Relaxed structures: CaRhNiSi2

One point defect at a time was put into CaRhNiSi2: Si vacancy; Rh-on-Si antisite; O interstitial. The perfect cell has 25 atoms. Its lattice was held, and the atoms relaxed.

A neutral Si vacancy in CaRhNiSi2 (I-4m2), 25-atom cell, relaxed in r2SCAN:
24
Lattice="-1.9923 5.9768 -4.9885 5.9768 1.9923 -4.9885 -5.9768 -1.9923 -4.9885" pbc="T T T"
Ni -0.068 5.967 -12.56
Rh -1.96 3.969 -12.433
Ca -3.985 3.985 -9.98
Ca 0.066 4.046 -10.01
Ca 3.919 7.907 -10.01
Si -5.953 1.99 -8.725
Si -1.984 2.016 -8.731
Si 1.984 1.968 -8.731
Si 1.992 5.977 -8.544
Ni -1.924 3.994 -7.571
Rh -3.968 2.01 -7.525
Rh 0 1.992 -7.495
Ni -1.976 0.033 -7.438
Ni 1.976 3.951 -7.438
Rh -0.032 5.992 -7.444
Si -3.994 0.047 -6.248
Si 0.024 0.014 -6.229
Si 3.994 3.937 -6.248
Si -0.024 3.971 -6.229
Ca 2.046 1.946 -4.99
Ca -2.046 2.039 -4.99
Si -0.024 0.002 -3.737
Rh -2.009 -0.018 -2.536
Ni 0 1.992 -2.502

A neutral Si vacancy in CaRhNiSi2 (I-4m2), 25-atom cell, relaxed in PBEsol:
24
Lattice="-1.9781 5.9343 -4.975 5.9343 1.9781 -4.975 -5.9343 -1.9781 -4.975" pbc="T T T"
Ni -0.041 5.925 -12.508
Rh -1.949 3.938 -12.405
Ca -3.956 3.956 -9.964
Ca 0.054 4.013 -9.978
Si -5.907 1.975 -8.707
Si -1.975 1.999 -8.718
Si 1.975 1.957 -8.718
Si 1.978 5.934 -8.563
Rh -3.939 2.036 -7.483
Rh 0 1.978 -7.476
Ni -1.937 3.965 -7.533
Ni -1.962 0.033 -7.425
Ni 1.962 3.923 -7.425
Rh -0.029 5.952 -7.43
Si 0.025 0.011 -6.209
Si -3.964 0.057 -6.23
Si -0.025 3.945 -6.209
Si 3.964 3.899 -6.23
Ca 2.024 1.938 -4.971
Ca -2.024 2.018 -4.971
Ca -2.033 5.878 -5.003
Si -0.027 0.003 -3.732
Rh -1.995 -0.058 -2.508
Ni 0 1.978 -2.496

A neutral Rh-on-Si antisite in CaRhNiSi2 (I-4m2), 25-atom cell, relaxed in r2SCAN:
25
Lattice="-1.9923 5.9768 -4.9885 5.9768 1.9923 -4.9885 -5.9768 -1.9923 -4.9885" pbc="T T T"
Ni -0.047 5.969 -12.542
Rh -1.975 3.967 -12.445
Rh 1.992 5.977 -10.886
Ca -3.985 3.985 -9.988
Ca 0.026 4.014 -10.009
Si -5.967 1.995 -8.735
Si -1.988 2.005 -8.738
Si 1.988 1.979 -8.738
Si 1.992 5.977 -8.662
Ni -1.945 3.992 -7.554
Rh -3.976 1.966 -7.543
Rh 0 1.992 -7.498
Rh -0.017 5.995 -7.457
Ni -1.98 0.018 -7.447
Ni 1.98 3.966 -7.447
Si -3.993 0.026 -6.251
Si 0.012 0.007 -6.261
Si -0.012 3.977 -6.261
Si 3.993 3.959 -6.251
Ca -2.012 2.024 -5.014
Ca 2.012 1.96 -5.014
Ca -2.018 5.947 -5.02
Si -0.01 -0.003 -3.746
Rh -2.001 0.026 -2.554
Ni 0 1.992 -2.512

A neutral Rh-on-Si antisite in CaRhNiSi2 (I-4m2), 25-atom cell, relaxed in PBEsol:
25
Lattice="-1.9781 5.9343 -4.975 5.9343 1.9781 -4.975 -5.9343 -1.9781 -4.975" pbc="T T T"
Ni -0.027 5.927 -12.504
Rh -1.957 3.937 -12.409
Rh 1.978 5.934 -10.855
Ca -3.956 3.956 -9.967
Ca 0.024 3.986 -9.979
Si -5.926 1.978 -8.726
Si -1.973 1.988 -8.727
Si 1.973 1.968 -8.727
Si 1.978 5.934 -8.634
Rh -3.949 1.966 -7.52
Rh 0 1.978 -7.479
Ni -1.951 3.964 -7.529
Ni -1.967 0.021 -7.426
Ni 1.967 3.936 -7.426
Rh -0.021 5.954 -7.434
Si -3.967 0.032 -6.226
Si 0.019 0.008 -6.236
Si -0.019 3.948 -6.236
Si 3.967 3.924 -6.226
Ca 1.999 1.947 -5.001
Ca -1.999 2.009 -5.001
Ca -2.002 5.904 -5.004
Si -0.008 0 -3.751
Rh -1.986 0.012 -2.545
Ni 0 1.978 -2.508

A neutral O interstitial in CaRhNiSi2 (I-4m2), 25-atom cell, relaxed in r2SCAN:
26
Lattice="-1.9923 5.9768 -4.9885 5.9768 1.9923 -4.9885 -5.9768 -1.9923 -4.9885" pbc="T T T"
Rh -2.028 3.987 -12.516
Ni 0.004 5.989 -12.516
Ca -0.076 3.987 -10.089
Ca -4.01 4.025 -10.005
O 1.992 3.985 -9.254
Si -6.014 2.009 -8.768
Si -1.955 1.976 -8.768
Si 1.995 2.139 -8.798
Si 1.99 5.83 -8.798
Rh -3.985 1.992 -7.594
Ni -1.996 -0.012 -7.528
Rh 0.036 1.99 -7.528
Ni -1.97 3.971 -7.54
Rh 0.003 5.94 -7.548
Ni 1.992 3.985 -7.215
Si -3.994 -0.029 -6.375
Si -3.975 4.014 -6.375
Si 0 0 -6.301
Si -0.038 3.985 -6.236
Si 4.023 3.984 -6.236
Ca -1.916 1.99 -5.101
Ca 2.018 1.952 -5.016
Si 0 0 -3.79
Rh -1.995 0.036 -2.56
Ni -0.022 2.006 -2.552
Ca 0 0 -0.027

A neutral O interstitial in CaRhNiSi2 (I-4m2), 25-atom cell, relaxed in PBEsol:
26
Lattice="-1.9781 5.9343 -4.975 5.9343 1.9781 -4.975 -5.9343 -1.9781 -4.975" pbc="T T T"
Rh -2.011 3.956 -12.479
Ni 0.003 5.95 -12.484
Ca -0.082 3.959 -10.054
Ca -3.979 3.992 -9.98
O 1.978 3.956 -9.25
Si -5.969 1.996 -8.75
Si -1.944 1.96 -8.75
Si 1.98 2.096 -8.786
Si 1.976 5.817 -8.786
Rh -3.956 1.978 -7.569
Ni -1.981 -0.016 -7.509
Rh 0.033 1.978 -7.504
Ni -1.96 3.945 -7.52
Rh 0.004 5.9 -7.525
Ni 1.978 3.956 -7.218
Si -3.965 -0.027 -6.336
Si 0 0 -6.273
Si -3.948 3.983 -6.336
Si -0.041 3.958 -6.213
Si 3.997 3.954 -6.213
Ca -1.896 1.976 -5.079
Ca 2.001 1.942 -5.005
Si 0 0 -3.788
Rh -1.982 0.035 -2.55
Ni -0.018 1.989 -2.545
Ca 0 0 -0.028
